Relaxed structures from a DFT study of interstitial Cl in amorphous In-Ga oxide (In:Ga = 1:1)

They can include metastable forms and reference structures, such as a clean host or a free molecule. Learned potentials proposed many of the starting structures, and made any amorphous part.

A periodic cell (ClGa36In36O108, charge -1), relaxed in r2SCAN:
181
Lattice="13.1988 0 0 0 13.1988 0 0 0 13.1988" pbc="T T T"
Ga 7.317 12.242 0.083
In 7.002 7.591 0.24
In 12.274 9.546 0.196
In 4.755 9.985 0.198
O 0.65 3.717 0.441
O 9.007 6.851 0.43
Ga 5.885 1.605 0.458
Ga 5.061 4.841 0.547
Ga 10.356 12.95 0.505
O 1.972 6.155 0.744
O 2.941 8.937 0.693
O 1.292 11.799 0.981
O 12.879 1.125 1.332
In 8.898 2.911 1.345
O 10.954 3.408 1.335
In 12.437 4.931 1.313
O 6.447 9.25 1.343
O 11.505 11.668 1.298
O 10.591 9.12 1.485
O 3.804 11.267 1.452
O 5.95 6.108 1.562
O 9.643 0.902 1.741
O 4.618 1.005 1.667
O 3.753 4.117 1.745
O 0.478 9.275 1.737
Ga 10.134 7.361 1.774
Ga 2.2 10.25 1.822
Ga 13.069 12.57 1.817
O 6.942 12.278 1.891
O 11.923 6.802 1.986
O 7.081 2.091 2.056
Ga 11.898 2.262 2.436
Ga 3.929 2.418 2.574
In 2.707 5.914 2.669
In 4.988 12.278 2.752
O 8.286 4.268 2.88
Ga 13.038 8.032 2.957
In 10.537 10.46 3.042
O 12.982 3.683 3.092
Ga 6.789 9.529 3.108
In 8.175 0.352 3.193
O 2.388 1.796 3.371
Ga 5.84 6.4 3.423
O 9.475 6.932 3.41
O 4.143 7.114 3.524
O 1.022 6.818 3.628
O 12.999 12.453 3.611
Ga 6.858 3.211 3.651
O 2.344 10.09 3.674
O 8.5 9.897 3.753
O 5.321 10.345 3.81
O 11.382 1.552 3.982
O 5.063 2.706 3.995
Ga 1.271 3.139 3.969
O 6.768 7.864 4.003
O 12.252 9.419 4.014
Ga 9.277 5.219 4.067
O 9.963 12.208 4.071
O 2.452 4.541 4.293
O 6.149 4.934 4.548
O 4.466 13.085 4.53
O 7.958 1.991 4.587
In 0.695 10.878 4.648
In 3.994 8.966 4.689
O 7.228 12.482 4.726
Ga 11.551 13.026 4.79
O 10.504 4.249 5.025
In 8.586 8.001 5.117
In 2.706 0.732 5.252
O 0.844 2.202 5.529
In 4.255 3.843 5.544
In 1.38 6.16 5.632
Cl 11.637 6.976 5.583
In 8.631 11.245 5.6
In 11.941 2.724 5.687
O 8.483 5.946 5.668
O 2.655 7.887 5.83
O 12.029 11.44 5.861
O 1.64 12.329 5.871
Ga 5.763 12.79 5.879
O 9.851 9.454 5.958
In 11.92 9.325 6.292
O 11.456 0.733 6.406
Ga 7.732 1.954 6.43
O 0.036 4.556 6.354
Ga 6.889 5.26 6.507
O 0.776 9.88 6.61
O 6.088 1.234 6.707
O 3.298 2.189 6.651
Ga 9.75 4.491 6.712
O 5.471 6.66 6.689
O 4.974 9.407 6.663
O 8.121 3.695 6.773
O 2.924 5.043 6.8
O 5.59 4.027 7.107
O 7.796 8.466 7.087
O 4.234 12.537 7.099
O 6.653 11.543 7.161
In 1.578 3.322 7.334
Ga 1.953 8.61 7.394
O 10.997 3.269 7.53
O 0.665 7.135 7.468
Ga 6.066 8.191 7.549
Ga 1.576 11.462 7.459
O 9.47 11.626 7.514
O 8.695 1.124 7.773
Ga 4.022 6.182 7.751
Ga 4.807 10.9 7.753
In 11.565 12.271 7.774
O 10.236 5.737 7.979
In 12.339 5.701 7.97
O 2.881 10.317 8.056
In 4.576 1.135 8.225
In 9.311 9.482 8.187
O 11.463 9.836 8.303
O 7.247 5.543 8.441
Ga 10.205 1.933 8.494
O 3.106 7.585 8.561
O 0.514 12.258 8.715
In 7.852 12.486 8.662
Ga 5.836 4.173 8.944
O 0.945 4.756 8.884
O 1.091 2.129 9.045
O 11.385 0.661 9.146
Ga 8.804 6.206 9.05
O 4.469 2.865 9.324
O 4.538 5.461 9.396
O 5.845 8.054 9.389
O 1.071 9.033 9.512
O 3.209 0.131 9.591
In 1.414 6.845 9.634
O 9.295 7.877 9.583
O 6.229 0.349 9.661
Ga 1.404 0.436 9.696
O 8.129 10.535 9.682
O 4.927 10.711 9.673
O 12.393 6.786 9.879
O 9.558 2.564 10.128
In 2.99 9.673 10.14
In 12.443 9.79 10.175
Ga 0.852 3.58 10.293
O 6.782 3.47 10.43
O 11.056 11.433 10.501
O 8.864 13.055 10.517
In 6.532 9.567 10.637
Ga 10.701 0.04 10.711
In 7.699 1.573 10.798
O 9.056 5.48 10.814
In 4.79 6.802 10.924
In 4.691 12.569 10.944
O 12.433 3.104 11.109
O 2.828 7.735 11.238
In 4.241 2.926 11.352
O 1.081 5.457 11.361
In 9.408 10.535 11.412
O 0.962 0.245 11.542
In 10.5 3.87 11.455
O 2.108 3.013 11.6
Ga 12.684 6.39 11.642
Ga 7.535 4.584 11.692
In 9.641 7.394 11.658
O 11.002 9.01 11.708
O 3.084 11.149 11.691
O 0.179 10.564 11.929
O 8.113 8.903 11.978
O 4.711 1.086 12.143
O 6.46 5.991 12.092
O 5.376 8.473 12.108
O 6.076 11.329 12.223
O 3.878 5.001 12.265
Ga 1.453 11.807 12.31
O 11.184 0.706 12.354
O 11.358 5.547 12.543
O 0.168 7.833 12.547
In 0.052 1.873 12.605
O 8.738 3.509 12.592
O 7.354 0.837 12.783
Ga 2.045 4.621 12.764
Ga 1.97 7.742 12.938
O 5.87 3.372 13.01
O 9.082 11.71 13.12

A periodic cell (ClGa36In36O108, charge -1), relaxed in HSE06:
181
Lattice="13.1988 0 0 0 13.1988 0 0 0 13.1988" pbc="T T T"
Ga 7.311 12.276 0.09
In 6.976 7.58 0.221
In 12.306 9.478 0.18
In 4.781 9.994 0.22
O 0.6 3.737 0.413
O 8.985 6.886 0.446
Ga 5.929 1.689 0.469
Ga 10.338 12.943 0.509
Ga 5.018 4.801 0.585
O 2.946 8.974 0.644
O 2.129 6.133 0.715
O 1.274 11.793 0.953
O 12.89 1.124 1.303
In 12.391 4.92 1.304
O 6.462 9.246 1.322
O 11.491 11.673 1.295
In 8.909 2.901 1.375
O 10.954 3.401 1.405
O 3.804 11.284 1.436
O 5.889 6.141 1.537
O 10.628 9.104 1.474
O 9.616 0.879 1.745
O 4.659 1.04 1.661
O 0.485 9.264 1.736
O 3.801 4.096 1.846
Ga 10.133 7.358 1.78
Ga 2.195 10.259 1.789
Ga 13.058 12.568 1.792
O 6.942 12.275 1.902
O 11.927 6.79 1.98
O 7.118 2.058 2.113
Ga 11.963 2.267 2.445
Ga 3.967 2.395 2.643
In 2.72 5.895 2.69
In 4.992 12.275 2.733
O 8.305 4.255 2.916
Ga 13.051 8.014 2.95
In 10.584 10.453 3.007
O 13.053 3.671 3.068
Ga 6.815 9.52 3.088
In 8.164 0.346 3.208
Ga 5.838 6.401 3.406
O 9.517 6.916 3.427
O 2.435 1.776 3.456
O 4.144 7.117 3.526
O 1.031 6.799 3.622
O 2.348 10.096 3.64
O 12.997 12.412 3.583
Ga 6.885 3.204 3.684
O 8.535 9.884 3.722
O 5.33 10.321 3.762
O 11.435 1.54 3.976
Ga 1.296 3.122 4.014
O 6.806 7.85 3.957
O 12.268 9.401 4.007
O 10.008 12.181 4.044
O 5.102 2.688 4.056
Ga 9.289 5.215 4.099
O 2.467 4.535 4.318
O 6.153 4.946 4.543
O 4.523 13.045 4.534
O 7.977 1.969 4.611
In 0.701 10.856 4.621
In 3.982 8.98 4.652
O 7.294 12.459 4.786
Ga 11.581 13.012 4.767
O 10.514 4.246 5.057
In 8.597 8 5.099
In 2.783 0.686 5.305
In 8.737 11.223 5.548
O 0.813 2.219 5.564
In 4.266 3.841 5.566
In 1.395 6.162 5.636
Cl 11.644 6.985 5.625
In 11.928 2.694 5.702
O 8.493 5.964 5.688
O 2.653 7.899 5.797
O 1.644 12.31 5.827
O 9.882 9.428 5.947
O 12.046 11.425 5.859
Ga 5.794 12.778 5.902
In 11.936 9.328 6.298
O 11.439 0.697 6.382
Ga 7.734 1.947 6.441
O 0.04 4.59 6.363
Ga 6.896 5.279 6.512
O 3.286 2.204 6.646
O 4.916 9.462 6.639
O 0.787 9.869 6.591
O 6.083 1.238 6.707
Ga 9.758 4.456 6.742
O 5.492 6.694 6.7
O 8.112 3.696 6.758
O 2.931 5.049 6.808
O 7.766 8.579 7.013
O 5.582 4.08 7.127
O 4.158 12.59 7.101
O 6.55 11.581 7.244
In 1.563 3.34 7.32
Ga 1.99 8.61 7.372
Ga 1.55 11.459 7.422
O 10.973 3.202 7.521
O 0.694 7.154 7.467
Ga 6.05 8.268 7.489
O 9.439 11.602 7.494
Ga 4.051 6.169 7.747
In 11.543 12.264 7.747
O 8.674 1.104 7.781
Ga 4.749 10.944 7.766
O 10.259 5.67 8.03
In 12.356 5.752 7.959
O 2.848 10.331 8.072
In 4.587 1.15 8.22
In 9.296 9.475 8.181
O 11.456 9.857 8.301
O 7.264 5.535 8.446
Ga 10.178 1.902 8.52
O 3.121 7.577 8.542
O 0.53 12.291 8.675
In 7.839 12.475 8.664
O 0.923 4.769 8.879
O 1.033 2.137 9.002
Ga 5.869 4.199 8.977
O 11.342 0.607 9.146
Ga 8.818 6.167 9.088
O 4.474 2.898 9.269
O 5.882 8.141 9.337
O 4.563 5.485 9.41
In 1.438 6.852 9.626
O 9.303 7.863 9.551
O 1.07 9.029 9.554
O 3.215 0.288 9.68
O 6.203 0.353 9.673
Ga 1.381 0.46 9.678
O 8.144 10.541 9.692
O 4.878 10.748 9.692
O 12.43 6.813 9.876
O 9.521 2.567 10.122
Ga 0.742 3.572 10.247
In 2.954 9.713 10.161
In 12.415 9.745 10.174
O 6.767 3.459 10.474
O 11.029 11.388 10.544
O 8.839 13.066 10.494
In 6.521 9.642 10.625
Ga 10.671 13.19 10.718
In 7.674 1.569 10.776
In 4.879 6.91 10.817
O 9.014 5.489 10.852
In 4.674 12.613 10.974
O 12.349 3.124 11.096
In 4.016 2.825 11.224
O 2.884 7.722 11.215
O 1.094 5.463 11.347
In 10.435 3.921 11.415
In 9.408 10.485 11.443
O 0.891 0.238 11.508
O 1.941 2.939 11.557
Ga 12.698 6.393 11.635
In 9.607 7.371 11.658
O 11.007 8.946 11.713
O 3.031 11.215 11.653
Ga 7.394 4.485 11.878
O 0.149 10.538 11.92
O 8.098 8.893 11.951
O 6.417 6.03 12.052
O 5.384 8.54 12.071
O 4.748 1.19 12.154
O 6.046 11.379 12.238
O 11.166 0.675 12.347
O 3.85 4.699 12.299
Ga 1.392 11.814 12.282
O 11.362 5.563 12.525
In 13.194 1.878 12.566
O 8.793 3.543 12.644
O 0.225 7.793 12.572
Ga 2.006 4.588 12.744
O 7.347 0.861 12.777
Ga 2.037 7.711 12.917
O 9.059 11.716 13.099
O 6.152 3.503 13.19

A periodic cell (Ga36In36O108), relaxed in r2SCAN:
180
Lattice="13.1988 0 0 0 13.1988 0 0 0 13.1988" pbc="T T T"
O 6.307 3.516 0.108
Ga 7.391 12.263 0.079
In 6.983 7.543 0.248
In 12.313 9.653 0.229
In 4.852 10.011 0.2
Ga 10.442 12.97 0.433
Ga 6.013 1.68 0.457
O 0.608 3.806 0.541
Ga 5.053 4.805 0.486
O 8.995 6.873 0.572
O 3 9.019 0.614
O 2.256 6.174 0.653
O 11.677 11.681 0.923
O 1.378 11.854 0.908
In 8.881 3.025 1.316
O 6.487 9.224 1.326
O 12.853 1.131 1.389
O 3.911 11.338 1.4
O 10.911 3.515 1.619
O 5.805 6.149 1.561
O 4.769 1.002 1.653
In 12.534 4.855 1.749
O 10.73 9.165 1.695
Ga 2.288 10.338 1.746
Ga 13.101 12.527 1.729
O 9.939 0.968 1.79
O 3.843 4.043 1.786
Ga 10.197 7.401 1.826
O 0.541 9.354 1.75
O 12.001 6.814 1.868
O 7.087 12.266 1.896
O 7.258 1.987 2.121
Ga 11.6 2.014 2.461
Ga 4.016 2.351 2.592
In 2.861 5.846 2.623
In 5.14 12.239 2.745
O 8.207 4.36 2.882
Ga 13.174 7.996 2.853
Ga 6.824 9.37 3.114
In 8.318 0.312 3.217
O 12.942 3.482 3.305
O 2.486 1.684 3.416
Ga 5.869 6.356 3.438
In 10.555 10.23 3.441
O 1.01 6.601 3.46
O 9.78 6.954 3.549
O 12.81 12.111 3.485
O 2.455 10.17 3.584
Ga 6.914 3.155 3.672
O 4.167 7.072 3.651
O 8.421 9.873 3.836
O 5.386 10.272 3.76
O 6.99 7.695 3.922
O 5.144 2.613 4.025
Ga 1.386 3.027 3.974
O 9.958 12.186 4.01
Ga 9.184 5.293 4.089
O 11.417 1.49 4.218
O 2.515 4.469 4.238
O 12.538 9.134 4.211
O 4.569 12.994 4.53
O 8.114 2.012 4.581
O 6.129 4.887 4.586
In 0.788 10.775 4.614
In 3.996 9.013 4.657
Ga 11.542 12.93 4.671
O 7.312 12.534 4.793
O 10.486 4.463 5.045
In 8.868 7.986 5.205
In 2.896 0.695 5.331
In 12.08 3.165 5.404
In 4.274 3.841 5.499
In 1.409 6.256 5.547
O 10.243 9.682 5.481
O 0.83 2.328 5.619
O 8.461 5.959 5.739
O 2.474 8.114 5.698
In 8.487 11.087 5.688
O 1.702 12.333 5.723
Ga 5.827 12.859 5.894
O 12.101 12.125 6.147
O 13.126 4.843 6.315
Ga 7.792 1.901 6.389
In 12.055 8.933 6.367
Ga 6.862 5.296 6.511
O 3.299 2.266 6.642
O 5.557 6.811 6.633
O 4.956 9.519 6.607
O 0.669 10.084 6.634
O 6.078 1.347 6.655
O 2.876 5.143 6.713
O 8.031 3.662 6.809
Ga 9.721 4.341 6.754
O 7.869 8.898 6.861
O 10.649 7.517 6.963
O 10.876 2.851 7.097
O 0.36 7.452 7.068
O 4.169 12.686 7.133
O 5.427 4.267 7.167
O 6.583 11.62 7.19
In 1.54 3.476 7.314
Ga 6.155 8.371 7.415
Ga 1.887 8.744 7.372
Ga 1.546 11.618 7.386
O 9.462 11.371 7.537
O 8.757 0.91 7.6
Ga 4.124 6.164 7.653
Ga 4.745 10.995 7.727
In 12.093 6.137 7.889
O 2.867 10.437 7.991
In 11.528 11.923 8.098
In 4.63 1.239 8.223
In 9.504 9.219 8.214
O 3.024 7.522 8.34
Ga 10.16 1.828 8.406
O 10.256 5.145 8.363
O 11.597 9.797 8.352
O 7.207 5.565 8.451
In 7.909 12.384 8.678
O 0.805 4.926 8.831
O 0.65 12.375 8.758
O 11.382 0.601 9.032
O 1.045 2.269 9.011
Ga 5.821 4.242 9.024
Ga 8.792 6.028 9.143
O 4.406 2.986 9.247
O 5.962 8.188 9.259
O 4.508 5.563 9.392
O 1.193 9.03 9.361
O 6.259 0.355 9.627
In 1.544 6.825 9.649
O 9.375 7.695 9.621
O 4.93 10.788 9.648
Ga 1.403 0.586 9.72
O 8.253 10.453 9.692
O 3.264 0.534 9.829
O 9.483 2.577 9.936
O 12.552 7.128 9.881
In 2.984 9.808 10.108
Ga 0.668 3.7 10.233
In 12.522 9.486 10.229
O 11.134 11.435 10.422
O 6.718 3.434 10.476
O 8.907 13.073 10.459
In 6.597 9.646 10.626
Ga 10.744 0.048 10.675
In 7.708 1.574 10.771
In 4.928 6.959 10.779
O 8.781 5.455 10.928
In 4.753 12.626 10.965
O 12.312 3.192 11.104
In 3.846 2.652 11.164
In 10.387 3.969 11.217
O 2.902 7.761 11.16
O 1.049 5.464 11.357
In 9.499 10.491 11.421
O 0.867 0.292 11.529
O 1.803 2.947 11.596
Ga 12.701 6.487 11.644
O 3.089 11.283 11.612
In 9.649 7.307 11.742
O 11.028 9.001 11.795
O 0.3 10.467 11.845
Ga 7.377 4.448 11.876
O 5.422 8.553 12.033
O 8.152 8.856 11.986
O 6.284 5.956 12.147
O 4.857 1.198 12.151
O 11.159 5.76 12.178
O 6.141 11.371 12.203
Ga 1.421 11.853 12.222
O 11.174 0.812 12.282
O 3.83 4.546 12.264
O 8.839 3.412 12.523
In 13.166 1.951 12.613
O 0.253 7.859 12.59
O 7.445 0.853 12.781
Ga 2.007 4.593 12.768
Ga 2.071 7.769 12.893
O 9.15 11.757 13.057
